Relaxed surfaces of AgY6S4 (Cmcm)

Miller indices refer to the conventional cell with roughly a = 3.9 Å, b = 13.0 Å, c = 20.2 Å. A slab's termination, or an adsorbate's site, needn't be the most stable one. Unless it was free, the lattice is the bulk crystal's, which may come from another functional.

A (013) slab (8 Ag, 32 S and 48 Y atoms), relaxed in r2SCAN with the first 40 atoms held:
88
Lattice="3.9154 0 0 0 43.6482 0 0 0 27.1241" pbc="T T F"
Y 1.958 11.98 11.647
Ag 0 33.771 11.63
Y 1.958 16.118 11.794
S 0 18.049 11.9
Y 1.958 5.454 11.977
Y 0 8.749 11.975
S 0 21.929 12.032
Y 1.958 19.953 12.074
Y 0 2.056 12.164
Y 1.958 23.88 12.164
S 0 25.831 12.296
Y 1.958 27.807 12.254
S 0 29.71 12.427
Y 0 39.011 12.353
Y 1.958 42.306 12.351
Y 1.958 31.642 12.534
Ag 0 13.988 12.697
Y 1.958 35.78 12.68
S 1.958 9.938 13.5
S 0 6.547 13.624
S 1.958 3.277 13.691
S 0 43.534 13.814
Y 0 17.693 14.634
Ag 1.958 39.484 14.617
Y 0 21.831 14.781
S 1.958 23.762 14.887
Y 0 11.167 14.964
Y 1.958 14.462 14.962
S 1.958 27.642 15.019
Y 0 25.666 15.061
Y 1.958 7.769 15.151
Y 0 29.593 15.151
Y 0 33.52 15.241
Y 1.958 1.076 15.34
Y 0 4.371 15.337
S 1.958 31.544 15.283
S 1.958 35.423 15.414
Y 0 37.354 15.521
Ag 1.958 19.701 15.684
Y 0 41.493 15.667
S 0 39.061 7.654
S 1.958 35.516 7.799
S 0 31.915 7.869
S 1.958 12.364 8.733
Y 0 6.356 8.811
Y 0 10.455 8.887
S 1.958 16.181 8.942
Y 1.958 3.029 9.023
Y 1.958 33.237 9.049
Y 0 36.767 8.991
Y 1.958 40.088 9.061
Y 0 43.444 9.085
S 1.958 20.04 9.152
Ag 1.958 27.93 9.183
Y 0 18.073 9.3
S 1.958 23.88 9.251
Y 0 14.211 9.374
Y 0 21.972 9.436
Y 0 25.75 9.597
Y 0 30.14 9.735
Ag 1.958 8.302 9.791
S 0 4.219 10.511
S 1.958 0.84 10.682
S 1.958 37.883 10.727
S 0 41.231 10.728
S 0 15.618 16.454
S 0 8.996 16.643
S 1.958 12.282 16.562
S 1.958 5.609 16.804
Ag 0 1.528 17.525
Y 1.958 23.181 17.599
Y 1.958 27.693 17.717
Y 1.958 16.773 17.912
Y 1.958 31.483 17.88
Y 1.958 39.264 17.933
Y 1.958 35.395 18.014
Y 0 13.465 18.085
Y 0 20.126 18.057
Ag 0 25.465 18.086
S 0 29.568 18.062
Y 1.958 10.114 18.206
S 0 33.424 18.162
Y 0 6.799 18.287
S 0 37.291 18.37
Y 1.958 43.017 18.422
Y 1.958 3.48 18.51
S 0 41.108 18.581
S 1.958 21.28 19.406
